Relaxed structures: I4/mmm In(110) on Pm-3m Ba3SnO(100)

5 cells of In(110) on 2 of Ba3SnO(100), with [1-13] along [011]; the film is strained by +4.0% and +3.0% in the plane and −5.4% along its normal. The learned potential PET-MAD placed the film on the substrate, for up to three pairs of terminations. DFT then relaxed up to 6 Å on each side of the interface, with the rest of the substrate held and the rest of the film rigid, and the same atoms of each slab alone.

The interface (Ba18In25O6Sn6), relaxed in r2SCAN+rVV10:
55
Lattice="5.4378 5.4378 0 -5.4378 5.4378 0 0 0 38.4" pbc="T T F"
Ba -0.009 2.716 6.686
Ba -2.723 5.43 6.681
Ba 2.715 5.43 6.681
Ba -0.009 8.153 6.686
O 2.716 2.717 6.859
O 2.716 8.155 6.859
Sn -0.005 5.436 9.226
Sn 5.433 5.436 9.226
Ba -2.724 8.15 9.415
Ba 2.713 8.15 9.415
O -2.719 2.719 12.141
Ba 0 2.719 12.141
O 2.719 2.719 12.141
Ba -2.719 5.438 12.141
Ba 2.719 5.438 12.141
Ba 0 8.157 12.141
Sn 0 0 14.86
Ba -2.719 2.719 14.86
Ba 2.719 2.719 14.86
Sn 0 5.438 14.86
Ba 0.001 2.642 17.542
O -2.718 2.723 17.544
Ba -2.64 5.443 17.528
Ba 2.64 5.442 17.541
Ba 0 8.237 17.525
O 2.721 2.722 17.551
Sn 0.002 5.44 19.998
Sn 0 10.873 19.996
Ba -2.727 2.75 20.353
Ba -2.697 8.168 20.363
In 0.092 1.627 22.619
In 1.617 5.405 22.64
In -1.548 5.529 22.665
In -0.072 9.364 22.704
In -2.635 2.702 23.816
In 2.675 2.758 24.075
In 0.192 7.032 25.29
In -3.682 5.18 25.407
In 3.881 5.682 25.502
In -0.18 3.694 25.554
In 0.697 1.539 27.702
In -2.566 2.626 27.702
In 1.784 4.802 27.702
In -1.478 5.889 27.702
In -0.391 9.152 27.702
In -0.39 3.709 29.91
In -3.652 4.796 29.91
In 3.96 5.884 29.91
In 0.698 6.971 29.91
In -2.565 8.059 29.91
In 0.698 1.538 32.12
In -2.565 2.625 32.12
In 1.785 4.8 32.12
In -1.477 5.888 32.12
In -0.39 9.15 32.12

The strained slab of I4/mmm In(110) alone (In25), relaxed in r2SCAN+rVV10:
25
Lattice="5.4378 5.4378 0 -5.4378 5.4378 0 0 0 22.4" pbc="T T F"
In 0.67 1.557 6.506
In -2.592 2.644 6.506
In 1.758 4.819 6.506
In -1.505 5.907 6.506
In -0.417 9.17 6.506
In -0.418 3.733 8.874
In -3.68 4.821 8.874
In 3.933 5.908 8.874
In 0.67 6.996 8.874
In -2.593 8.083 8.874
In 0.671 1.558 11.203
In -2.592 2.646 11.203
In 1.758 4.821 11.203
In -1.504 5.908 11.203
In -0.417 9.171 11.203
In -0.416 3.728 13.412
In -3.678 4.816 13.412
In 3.935 5.903 13.412
In 0.672 6.991 13.412
In -2.591 8.078 13.412
In 0.672 1.557 15.621
In -2.591 2.644 15.621
In 1.76 4.82 15.621
In -1.503 5.907 15.621
In -0.415 9.17 15.621

The interface (Ba18In25O6Sn6), relaxed in r2SCAN+rVV10:
55
Lattice="5.4378 5.4378 0 -5.4378 5.4378 0 0 0 40.32" pbc="T T F"
Ba 2.71 2.722 7.222
Ba 2.71 8.16 7.222
Sn -0.01 0.01 7.696
Sn -0.01 5.447 7.696
O 2.702 2.726 9.962
O 2.702 8.164 9.962
Ba -0.002 2.728 10.115
Ba -2.727 5.444 10.115
Ba 2.711 5.444 10.115
Ba -0.002 8.166 10.115
Sn 0 0 12.819
Ba -2.719 2.719 12.819
Ba 2.719 2.719 12.819
Sn 0 5.438 12.819
O -2.719 2.719 15.538
Ba 0 2.719 15.538
O 2.719 2.719 15.538
Ba -2.719 5.438 15.538
Ba 2.719 5.438 15.538
Ba 0 8.157 15.538
Ba -2.723 2.739 18.261
Ba 2.688 2.704 18.259
Sn -0.01 5.439 18.278
Sn 5.414 5.432 18.289
O -2.671 2.711 20.729
O -2.745 8.064 20.719
Ba 2.69 5.647 21.044
Ba 0.155 2.727 21.137
Ba -2.771 5.255 21.093
Ba -0.244 8.147 21.095
In -0.019 5.413 23.626
In 5.362 5.424 23.69
In 2.701 4.063 24.316
In 1.223 8.102 24.512
In -2.751 6.454 24.619
In -1.144 2.761 24.782
In 2.595 6.198 26.648
In 1.295 2.908 26.795
In -0.753 7.008 26.809
In 0.369 10.349 26.765
In -0.826 1.69 28.908
In 3.524 3.865 28.908
In 0.262 4.953 28.908
In -3.001 6.04 28.908
In 1.349 8.215 28.908
In 1.35 2.772 31.117
In -1.912 3.86 31.117
In 2.438 6.035 31.117
In -0.825 7.122 31.117
In 0.263 10.385 31.117
In -0.825 1.689 33.326
In 3.525 3.864 33.326
In 0.263 4.951 33.326
In -3 6.039 33.326
In 1.35 8.214 33.326
